Relaxed structures: amorphous Zr53Cu47

A learned potential made each cell by melting and quenching, and DFT then relaxed it at 0 K.

A cell of the glass, with its volume free (Cu46Zr52), relaxed in r2SCAN:
98
Lattice="12.0402 0 0 0 12.0402 0 0 0 12.0402" pbc="T T T"
Cu 9.148 7.69 0.147
Cu 6.393 11.291 0.194
Zr 3.034 2.866 0.332
Zr 11.861 11.59 0.292
Cu 11.724 6.896 0.51
Zr 2.385 6.277 0.741
Zr 5.806 1.752 1.254
Zr 7.543 5.757 1.461
Zr 1.488 9.172 1.51
Zr 3.177 11.783 1.464
Zr 7.17 9.193 1.665
Cu 1.185 1.6 1.818
Cu 5.159 7.177 1.799
Zr 8.76 2.878 1.852
Zr 8.606 11.916 1.927
Zr 11.295 4.546 1.961
Cu 10.856 1.341 2.114
Cu 9.867 6.766 2.296
Cu 4.286 9.488 2.272
Zr 10.299 9.475 2.291
Cu 1.774 3.981 2.353
Zr 4.633 4.573 2.391
Cu 5.833 11.394 2.661
Zr 0.554 6.777 3.155
Zr 3.585 1.87 3.523
Cu 6.756 3.804 3.595
Zr 0.339 11.551 3.579
Cu 7.925 7.547 3.692
Zr 3.234 7.659 3.938
Cu 5.826 8.774 3.905
Cu 2.627 10.379 3.864
Zr 6.868 1.356 4.247
Zr 0.015 2.45 4.207
Cu 9.78 0.325 4.285
Zr 8.985 5.037 4.373
Cu 0.726 9.037 4.584
Zr 2.371 4.61 4.786
Cu 11.631 5.033 4.819
Zr 5.821 6.153 4.814
Zr 10.251 7.809 4.912
Zr 8.001 10.161 4.873
Cu 9.376 2.507 5.124
Zr 4.711 11.121 5.061
Cu 4.768 3.645 5.371
Cu 10.653 10.369 5.427
Cu 1.097 6.862 5.828
Zr 2.216 1.322 6.139
Cu 1.507 10.807 6.096
Cu 5.273 8.373 6.171
Cu 0.336 3.614 6.625
Zr 7.29 3.873 6.597
Cu 3.635 6.212 6.588
Zr 7.928 7.129 6.825
Zr 11.423 0.527 6.86
Zr 8.315 0.569 6.923
Zr 5.273 1.529 6.967
Zr 10.572 5.868 7.131
Zr 2.873 8.768 7.148
Cu 2.763 3.71 7.286
Zr -0.001 8.764 7.443
Cu 3.703 11.511 7.604
Zr 6.178 10.352 7.696
Zr 9.876 3.075 7.818
Zr 9.28 9.87 7.926
Zr 4.964 4.489 8.337
Zr 1.267 5.801 8.383
Zr 5.486 7.464 8.763
Cu 3.385 1.906 8.928
Zr 0.803 2.526 8.944
Zr 1.418 11.413 8.891
Zr 7.166 2.371 9.264
Cu 3.82 9.766 9.418
Cu 8.003 8.154 9.518
Cu 7.421 11.796 9.53
Zr 7.863 5.405 9.616
Zr 10.249 0.717 9.679
Cu 10.836 4.556 9.704
Cu 11.223 10.174 9.713
Cu 3.295 6.663 9.889
Zr 10.557 7.233 9.935
Cu 2.832 4.226 10.053
Zr 1.408 8.438 10.291
Cu 6.259 9.736 10.304
Zr 4.602 0.064 10.391
Cu 4.951 2.8 10.578
Cu 9.176 3.184 10.863
Cu 0.705 5.171 11.038
Cu 1.723 0.993 11.083
Zr 8.805 10.275 11.244
Cu 2.396 10.678 11.295
Zr 5.105 5.446 11.425
Cu 6.787 7.543 11.507
Cu 8.055 1.129 11.61
Zr 11.635 2.757 11.829
Cu 7.011 3.634 11.814
Zr 4.299 8.737 11.783
Cu 9.832 5.293 11.905
Cu 11.258 9.077 11.853

A cell of the glass, with its volume free (Cu48Zr54), relaxed in r2SCAN:
102
Lattice="12.1777 0 0 0 12.1777 0 0 0 12.1777" pbc="T T T"
Zr 6.336 2.609 0.037
Cu 3.45 2.096 0.096
Zr 5.103 11.854 0.101
Zr 2.949 7.319 0.388
Zr 11.862 6.769 0.511
Zr 8.309 10.188 0.552
Cu 7.384 4.97 0.738
Zr 11.855 10.821 0.92
Cu 2.786 10.097 1.066
Zr 4.562 4.992 1.219
Cu 5.576 9.449 1.202
Cu 9.857 0.346 1.413
Cu 11.914 4.057 1.634
Cu 2.521 0.473 1.818
Zr 9.306 3.095 1.773
Cu 2.23 3.053 2.145
Cu 7.156 7.204 2.139
Cu 9.35 5.716 2.195
Zr 7.275 0.251 2.269
Cu 1.883 5.577 2.335
Zr 10.097 8.416 2.36
Zr 12.161 1.453 2.528
Zr 4.796 2.03 2.484
Zr 1.117 8.335 2.587
Zr 4.208 7.677 3.03
Zr 4.254 11.023 3.228
Zr 6.897 4.637 3.267
Zr 11.62 5.951 3.615
Zr 10.277 11.003 3.639
Zr 7.12 9.445 3.688
Zr 1.141 11.109 3.662
Cu 9.605 1.306 3.846
Cu 7.482 2.263 4.045
Cu 0.713 3.662 4.047
Zr 3.572 4.29 4.213
Zr 2.537 1.302 4.662
Zr 8.855 6.805 4.734
Zr 9.838 3.728 4.876
Cu 8.126 11.895 5.029
Zr 5.572 0.777 5.092
Zr 5.612 6.46 5.233
Zr 11.666 8.472 5.151
Cu 2.423 9.248 5.167
Cu 4.932 9.352 5.206
Zr 1.975 6.611 5.389
Cu 5.826 3.461 5.485
Zr 11.724 1.124 5.62
Cu 9 9.45 5.612
Cu 7.72 4.89 6.315
Zr 1.454 3.555 6.538
Cu 7.025 8.177 6.56
Zr 11.21 5.68 6.746
Zr 0.484 10.781 6.695
Zr 3.573 11.415 6.738
Cu 3.926 2.349 6.805
Zr 8.086 1.956 6.872
Cu 3.797 5.254 6.99
Zr 6.707 10.657 6.973
Zr 9.687 11.508 7.266
Cu 10.608 2.728 7.415
Zr 4.007 8.324 7.399
Cu 8.858 6.97 7.479
Cu 10.551 8.747 7.461
Cu 5.814 0.926 7.812
Cu 1.943 1.174 7.764
Cu 6.045 6.368 7.924
Zr 1.08 8.215 8.034
Cu 1.608 5.701 8.115
Zr 5.691 3.823 8.178
Cu 2.866 3.669 8.846
Zr 8.837 4.528 8.753
Zr 11.899 0.616 9.019
Cu 6.049 8.569 9.005
Cu 2.038 10.88 8.986
Cu 5.039 11.032 9.061
Zr 12.047 3.94 9.269
Cu 11.445 10.101 9.283
Cu 9.568 1.82 9.538
Zr 10.86 6.918 9.55
Zr 8.736 9.284 9.482
Cu 7.663 6.823 9.579
Zr 4.124 1.324 9.706
Cu 7.146 2.431 9.692
Zr 3.791 6.231 9.727
Zr 7.527 12.045 9.744
Cu 1.593 2.135 10.233
Cu 1.202 6.44 10.43
Zr 3.821 9.392 10.54
Cu 6.593 4.858 10.572
Cu 4.338 3.857 10.814
Cu 10.131 11.563 10.811
Cu 6.433 9.889 10.935
Zr 0.97 9.065 11.048
Cu 8.735 3.517 11.274
Cu 10.827 4.693 11.532
Cu 10.472 9.018 11.537
Zr 1.942 12.036 11.504
Zr 5.96 7.296 11.744
Zr 11.313 1.929 11.765
Cu 8.466 1.082 11.874
Zr 1.761 4.245 11.919
Zr 8.891 6.797 11.881

A cell of the glass, with its volume free (Cu46Zr52), relaxed in r2SCAN:
98
Lattice="12.0231 0 0 0 12.0231 0 0 0 12.0231" pbc="T T T"
Zr 2.119 1.067 0.129
Zr 5.155 11.773 0.242
Cu 1.118 3.801 0.303
Zr 11.141 0.806 0.502
Cu 6.294 5.645 0.704
Zr 4.065 3.896 0.904
Zr 8.591 8.376 0.934
Cu 0.809 10.688 1.012
Cu 8.884 2.124 1.217
Zr 11.057 6.328 1.176
Cu 1.45 8.087 1.618
Cu 6.177 1.985 1.664
Zr 8 11.442 1.691
Zr 8.574 4.918 1.814
Zr 4.158 6.842 1.968
Cu 6.063 9.539 2.091
Zr 3.328 10.029 2.161
Cu 3.641 0.738 2.333
Cu 2.077 2.721 2.401
Zr 11.393 3.093 2.472
Cu 6.764 7.162 2.605
Zr 10.612 9.813 2.584
Zr 1.588 5.413 2.729
Cu 10.207 0.56 2.93
Cu 6.08 4.538 2.959
Cu 9.433 7.164 3.199
Zr 1.005 0.49 3.431
Cu 1.008 9.834 3.479
Cu 11.986 7.544 3.63
Zr 7.957 2.497 3.752
Zr 4.368 2.718 3.836
Zr 5.772 11.817 3.75
Cu 2.505 7.939 3.964
Zr 7.937 9.256 4.141
Zr 10.753 5.049 4.447
Cu 8.534 11.866 4.411
Zr 5.105 8.638 4.552
Zr 4.061 5.712 4.747
Zr 7.493 6.089 4.876
Cu 11.046 10.927 5.036
Zr 3.145 10.907 5.111
Zr 10.611 1.792 5.241
Zr 1.331 3.29 5.199
Cu 1.285 6.227 5.449
Zr 10.153 7.995 5.654
Cu 7.194 1.064 6.021
Zr 0.879 8.949 5.969
Cu 6.397 10.815 6.111
Zr 6.488 3.653 6.244
Cu 3.844 3.7 6.342
Cu 9.285 4.28 6.49
Cu 3.164 7.744 6.512
Zr 4.439 1.032 6.593
Cu 7.287 8.515 6.665
Zr 1.002 0.467 6.772
Zr 8.989 10.969 6.85
Zr 5.503 6.331 7.35
Cu 11.507 2.962 7.396
Zr 11.705 5.561 7.464
Zr 4.704 9.66 7.639
Cu 11.447 10.322 7.659
Zr 8.768 2.145 7.915
Cu 2.255 2.669 7.91
Zr 8.522 6.485 7.858
Cu 2.16 10.406 7.919
Zr 2.742 5.421 8.071
Cu 11.004 8.007 8.072
Cu 10.84 0.623 8.158
Cu 7.229 10.071 8.569
Zr 4.907 3.101 8.8
Cu 7.368 4.309 8.856
Zr 6.458 0.457 9.042
Zr 1.383 8.117 9.027
Cu 9.909 4.261 9.081
Cu 6.59 7.924 9.34
Zr 3.301 0.372 9.434
Cu 4.025 7.746 9.476
Cu 9.154 11.584 9.542
Zr 9.324 8.918 9.703
Zr 0.43 2.258 9.799
Cu 0.666 4.962 9.957
Cu 10.877 6.513 10.083
Cu 5.199 10.17 10.069
Zr 0.273 11.198 10.054
Cu 9.787 1.768 10.333
Cu 2.786 3.568 10.42
Zr 5.177 5.525 10.374
Zr 8.375 6.148 10.97
Cu 7.425 10.298 11.111
Cu 4.778 2.067 11.179
Zr 2.781 9.66 11.227
Zr 7.291 3.14 11.289
Cu 8.008 0.605 11.418
Zr 10.557 3.972 11.561
Zr 2.251 6.32 11.555
Zr 11.844 8.571 11.58
Cu 9.897 10.552 11.802
Zr 5.648 8.279 11.858

A cell of the glass, with its volume free (Cu48Zr54), relaxed in r2SCAN:
102
Lattice="12.1879 0 0 0 12.1879 0 0 0 12.1879" pbc="T T T"
Zr 9.974 0.418 0.228
Cu 6.368 4.513 0.162
Cu 0.781 9.28 0.417
Zr 2.167 6.964 0.518
Cu 5.503 10.365 0.716
Zr 8.732 6.504 0.869
Zr 4.031 0.575 0.966
Zr 5.361 7.186 1.225
Zr 10.4 9.632 1.155
Cu 11.358 7.023 1.295
Zr 3.28 3.922 1.383
Cu 5.82 2.445 1.543
Cu 7.41 0.461 1.582
Zr 8.661 3.116 1.554
Zr 3.196 9.457 1.68
Zr 0.443 11.613 1.809
Zr 11.692 2.417 1.915
Cu 10.642 4.891 2.199
Zr 7.69 9.999 2.231
Cu 2.013 1.741 2.444
Cu 0.86 5.661 2.487
Zr 6.254 4.748 2.814
Cu 5.563 11.821 3.006
Cu 7.248 7.432 3.134
Zr 9.76 0.406 3.171
Cu 9.806 7.647 3.173
Zr 0.346 8.427 3.153
Zr 3.489 6.648 3.458
Cu 4.238 1.948 3.645
Cu 8.708 5.418 3.598
Cu 10.307 10.022 3.832
Zr 2.909 11.81 3.791
Zr 6.929 1.869 4.007
Zr 5.265 9.306 4.034
Zr 1.661 3.869 4.15
Cu 11.246 5.864 4.272
Cu 0.313 1.427 4.381
Cu 4.273 4.237 4.408
Cu 2.51 9.11 4.374
Zr 10.299 3.166 4.564
Cu 7.464 11.324 4.622
Cu 1.248 6.609 4.909
Zr 8.436 8.849 5.23
Zr 0.198 11.053 5.152
Cu 7.878 3.941 5.424
Zr 6.328 6.25 5.361
Cu 11.074 8.087 5.507
Cu 9.65 11.805 5.655
Cu 9.307 6.027 5.871
Zr 5.342 12.143 6.041
Cu 4.062 8.135 6.117
Cu 3.031 10.684 6.098
Zr 2.483 1.464 6.277
Cu 0.385 3.336 6.393
Zr 5.26 3.036 6.502
Cu 6.211 9.399 6.546
Zr 3.074 5.481 6.609
Zr 1.422 8.507 6.795
Zr 8.088 1.537 6.885
Zr 11.854 5.872 7.004
Zr 11.261 1.12 7.203
Cu 10.115 3.782 7.181
Cu 7.937 10.923 7.152
Zr 10.712 10.084 7.499
Zr 7.794 4.768 7.973
Zr 5.761 7.288 8.035
Zr 8.831 7.733 7.988
Zr 1.3 11.317 8.123
Cu 2.44 3.478 8.182
Cu 3.272 7.395 8.462
Zr 4.088 10.132 8.458
Cu 6.361 0.112 8.598
Cu 11.534 7.915 8.854
Cu 6.636 2.589 9.024
Cu 1.439 1.428 9.197
Cu 9.3 2.522 9.21
Zr 12.044 3.547 9.186
Zr 4.787 4.606 9.243
Zr 4.083 1.344 9.258
Zr 6.89 9.792 9.417
Zr 9.051 11.942 9.485
Zr 1.525 5.977 9.718
Zr 10.203 5.705 9.888
Cu 11.257 1.199 9.999
Zr 1.536 8.875 9.976
Zr 7.196 6.413 10.459
Cu 2.491 3.708 10.719
Zr 9.506 8.841 10.691
Zr 11.799 10.974 10.677
Cu 8.174 3.946 10.812
Cu 5.351 11.518 10.784
Zr 4.494 8.285 10.889
Zr 2.684 11.217 11.094
Cu 11.784 7.507 11.279
Zr 6.99 1.483 11.363
Cu 4.686 2.878 11.477
Cu 10.361 3.009 11.497
Cu 4.188 5.519 11.579
Zr 1.228 1.636 11.834
Cu 7.775 11.012 11.802
Cu 7.207 8.644 12.13
Zr 0.114 4.73 12.181

A cell of the glass, with its volume free (Cu46Zr52), relaxed in r2SCAN:
98
Lattice="12.0271 0 0 0 12.0271 0 0 0 12.0271" pbc="T T T"
Zr 4.299 8.049 0.332
Zr 11.039 2.386 0.42
Cu 10.109 8.858 0.402
Cu 2.176 10.347 0.418
Cu 0.986 0.539 0.632
Zr 6.211 5.707 0.725
Cu 4.763 10.747 0.745
Zr 9.705 5.774 0.851
Cu 7.994 7.882 0.926
Cu 6.229 0.818 1.04
Cu 1.966 2.845 1.142
Zr 2.829 5.531 1.176
Zr 8.081 3.159 1.27
Zr 8.216 10.846 1.346
Zr 0.311 7.402 1.364
Cu 9.643 0.866 1.943
Zr 11.725 10.58 1.935
Zr 4.696 3.18 1.968
Zr 6.087 8.752 2.393
Zr 2.829 0.465 2.481
Zr 0.15 4.469 2.452
Zr 2.75 9.03 2.728
Cu 5.25 11.411 3.042
Zr 9.475 8.583 3.161
Zr 8.057 5.728 3.358
Zr 0.154 1.446 3.461
Cu 2.522 3.275 3.568
Zr 4.526 6.298 3.552
Zr 7.174 1.214 3.65
Cu 10.869 6.325 3.657
Zr 9.83 2.966 3.773
Cu 1.664 6.44 3.754
Cu 0.217 8.533 3.821
Cu 6.479 3.771 3.864
Cu 7.283 10.41 4.032
Cu 4.627 1.719 4.258
Zr 9.778 11.552 4.294
Cu 3.308 10.996 4.574
Cu 6.954 7.851 4.655
Cu 4.868 9.225 4.687
Zr 0.651 10.904 4.991
Cu 2.38 8.508 5.344
Cu 10.085 4.892 5.483
Zr 0.7 4.104 5.585
Zr 4.236 4.103 5.586
Cu 6.643 5.611 5.58
Cu 9.07 7.038 5.648
Cu 10.591 9.207 5.61
Zr 2.451 1.375 5.872
Zr 5.546 11.564 5.949
Cu 2.636 6.256 6.017
Zr 11.947 7.015 6.051
Cu 8.291 0.774 6.175
Zr 7.99 3.443 6.345
Zr 8.035 9.538 6.397
Zr 11.001 1.618 6.484
Cu 5.676 2.043 6.581
Zr 5.125 7.504 6.6
Cu 10.242 11.029 7.147
Zr 2.887 10.413 7.169
Cu 0.718 11.992 7.574
Cu 5.882 4.632 7.745
Cu 9.937 8.075 7.731
Cu 3.872 3.118 7.978
Zr 10.702 4.571 8.006
Cu 3.727 5.529 8.091
Zr 7.998 6.138 8.097
Cu 2.853 7.916 8.067
Cu 5.451 9.838 8.187
Zr 0.291 9.253 8.295
Zr 1.344 2.775 8.386
Cu 9.037 2.089 8.487
Zr 1.224 5.834 8.498
Zr 7.513 11.673 8.46
Zr 3.982 0.546 8.721
Cu 7.475 8.579 8.785
Cu 10.61 0.21 9.154
Zr 6.326 2.454 9.188
Zr 5.096 7.205 9.684
Cu 11.125 2.399 9.817
Zr 9.625 9.916 9.967
Zr 10.763 7.091 10.114
Zr 1.084 11.844 10.105
Cu 6.435 4.932 10.187
Zr 3.67 10.017 10.183
Zr 8.972 4.105 10.471
Zr 3.618 4.275 10.599
Cu 7.951 6.943 10.704
Zr 1.824 7.667 10.75
Cu 5.923 11.988 10.718
Cu 1.448 2.342 10.926
Zr 8.453 0.898 11.04
Zr 6.727 9.49 11.136
Cu 0.053 9.575 11.214
Zr 0.32 4.862 11.258
Zr 3.773 1.139 11.649
Cu 6.029 2.921 11.674
Cu 10.729 11.69 11.785

A cell of the glass, with its volume free (Cu48Zr54), relaxed in r2SCAN:
102
Lattice="12.175 0 0 0 12.175 0 0 0 12.175" pbc="T T T"
Zr 10.657 1.298 0.107
Cu 4.534 10.566 0.134
Cu 1.441 4.201 0.411
Cu 11.479 9.007 0.371
Cu 5.885 0.66 0.732
Cu 1.918 9.818 0.708
Cu 1.338 0.196 0.881
Cu 9.562 10.933 0.863
Zr 3.508 5.577 1.163
Zr 6.95 10.071 1.225
Cu 11.426 5.173 1.371
Zr 8.634 5.734 1.468
Cu 9.183 8.446 1.531
Cu 2.868 2.234 1.553
Cu 5.847 6.728 1.66
Cu 9.633 3.153 1.827
Zr 6.077 3.864 2.039
Zr 8.14 0.869 2.133
Zr 0.211 2.631 2.077
Zr 11.741 10.887 2.195
Cu 1.862 7.789 2.259
Zr 4.177 8.896 2.4
Zr 3.718 11.954 2.403
Zr 11.376 7.609 2.797
Cu 5.627 1.516 3.213
Cu 3.384 3.824 3.239
Cu 1.842 10.208 3.258
Cu 1.074 0.505 3.386
Zr 1.251 5.405 3.424
Zr 6.758 8.071 3.713
Zr 9.122 10.162 3.717
Cu 8.07 3.203 3.884
Zr 10.469 4.485 3.952
Cu 7.009 5.457 4.018
Cu 9.11 7.072 4.009
Zr 6.371 11.031 4.005
Zr 10.512 1.081 4.133
Cu 3.087 1.731 4.18
Zr 4.055 6.38 4.206
Cu 11.788 10.697 4.918
Zr 1.462 8.342 5.05
Zr 0.736 2.863 5.125
Zr 5.254 3.399 5.168
Cu 4.762 0.476 5.355
Zr 7.577 1.247 5.518
Zr 4.386 9.268 5.484
Zr 2.044 11.671 5.539
Cu 2.822 4.359 5.794
Zr 10.614 8.342 5.827
Zr 11.855 5.556 6.309
Zr 8.566 5.692 6.288
Zr 7.612 8.967 6.396
Cu 11.971 0.744 6.583
Zr 10.137 2.915 6.569
Zr 5.756 6.551 6.591
Cu 3.084 2.007 6.735
Zr 9.581 11.438 6.656
Cu 6.424 11.375 6.937
Cu 7.175 3.426 7.066
Zr 2.687 6.519 7.315
Cu 5.597 1.571 7.494
Cu 2.468 9.334 7.46
Cu 0.378 7.841 7.726
Zr 3.876 11.684 7.686
Zr 0.169 10.437 7.975
Zr 4.522 3.96 8.248
Cu 7.996 0.951 8.341
Zr 1.142 3.491 8.252
Cu 9.829 9.072 8.297
Cu 1.494 0.624 8.425
Zr 4.927 9.151 8.646
Cu 6.949 5.133 8.774
Zr 10.29 6.499 8.841
Cu 7.654 10.437 8.84
Zr 8.948 3.551 9.088
Zr 11.102 1.384 9.183
Cu 4.822 6.548 9.185
Cu 0.653 6.056 9.309
Zr 7.393 7.622 9.289
Cu 9.899 11.284 9.293
Cu 3.548 1.763 9.355
Cu 6.411 2.546 9.642
Cu 2.247 8.003 9.628
Cu 11.873 8.491 10.043
Zr 5.576 12.099 10.011
Zr 2.615 10.654 10.274
Zr 2.883 5.123 10.437
Cu 8.663 5.629 10.836
Cu 6.469 9.679 10.855
Zr 1.356 1.919 11.003
Zr 11.368 4.184 10.959
Zr 9.295 9.217 11.028
Zr 11.967 11.165 11.033
Zr 8.222 0.154 11.064
Zr 6 5.286 11.363
Zr 4.252 7.962 11.593
Zr 4.575 2.78 11.711
Cu 3.466 0.47 11.914
Zr 7.88 2.974 11.912
Cu 10.48 6.868 11.905
Zr 0.999 7.043 12.023
Cu 7.366 7.628 12.101
